Relaxed surfaces of NbIr (P4/mmm)

Miller indices refer to the conventional cell with roughly a = 2.9 Å, c = 3.9 Å. A slab's termination, or an adsorbate's site, needn't be the most stable one. Unless it was free, the lattice is the bulk crystal's, which may come from another functional.

A (101) slab (4 Ir and 4 Nb atoms), relaxed in RPBE:
8
Lattice="2.8865 0 0 0 4.8578 0 0 0 21.745" pbc="T T F"
Nb 0 0.111 7.439
Ir 1.443 2.503 7.486
Ir 1.443 0.635 9.686
Nb 0 3.079 9.712
Nb 0 1.492 12.033
Ir 1.443 3.935 12.059
Ir 1.443 2.067 14.259
Nb 0 4.459 14.306

A (101) slab with CO added as an adsorbate (1 C, 8 Ir, 8 Nb and 1 O atoms), relaxed in RPBE with the first 8 atoms held:
18
Lattice="2.8865 4.8578 0 -2.8865 4.8578 0 0 0 21.745" pbc="T T F"
Nb 0 0.111 6.189
Ir -1.443 2.503 6.236
Ir 1.443 2.503 6.236
Nb 0 4.969 6.189
Ir -1.443 5.493 8.436
Ir 1.443 5.493 8.436
Nb 0 3.079 8.462
Nb 0 7.937 8.462
Nb 0.012 1.381 10.725
Ir -1.441 3.804 10.812
Nb -0.002 6.227 10.754
Ir 1.45 3.827 10.857
Ir 1.443 5.894 12.914
Ir -1.468 5.763 13.025
Nb 0.034 3.477 13.151
Nb 0.002 8.352 13.172
C 1.381 2.462 14.425
O -0.498 7.615 15.162

A (101) slab with CO added as an adsorbate (1 C, 8 Ir, 8 Nb and 1 O atoms), relaxed in RPBE with the first 8 atoms held:
18
Lattice="2.8865 4.8578 0 -2.8865 4.8578 0 0 0 21.745" pbc="T T F"
Nb 0 0.111 6.189
Ir -1.443 2.503 6.236
Ir 1.443 2.503 6.236
Nb 0 4.969 6.189
Ir -1.443 5.493 8.436
Ir 1.443 5.493 8.436
Nb 0 3.079 8.462
Nb 0 7.937 8.462
Nb -0.008 1.535 10.808
Ir 1.444 3.919 10.796
Ir -1.444 3.989 10.782
Nb 0.007 6.393 10.808
Nb -0.002 4.609 12.98
Ir 1.442 7.037 13.017
Nb 0.002 9.473 12.982
Ir -1.442 7.136 13.243
C -1.437 6.779 15.079
O -1.432 6.576 16.23

A (101) slab (8 Ir and 8 Nb atoms), relaxed in RPBE with the first 8 atoms held:
16
Lattice="2.8865 4.8578 0 -2.8865 4.8578 0 0 0 21.745" pbc="T T F"
Nb 0 0.111 6.189
Ir -1.443 2.503 6.236
Ir 1.443 2.503 6.236
Nb 0 4.969 6.189
Ir -1.443 5.493 8.436
Ir 1.443 5.493 8.436
Nb 0 3.079 8.462
Nb 0 7.937 8.462
Nb 0 1.485 10.771
Ir -1.444 3.923 10.825
Ir 1.444 3.923 10.826
Nb 0 6.342 10.77
Ir -1.442 6.83 13.008
Ir 1.442 6.831 13.007
Nb 0 4.366 13.08
Nb 0 9.23 13.081
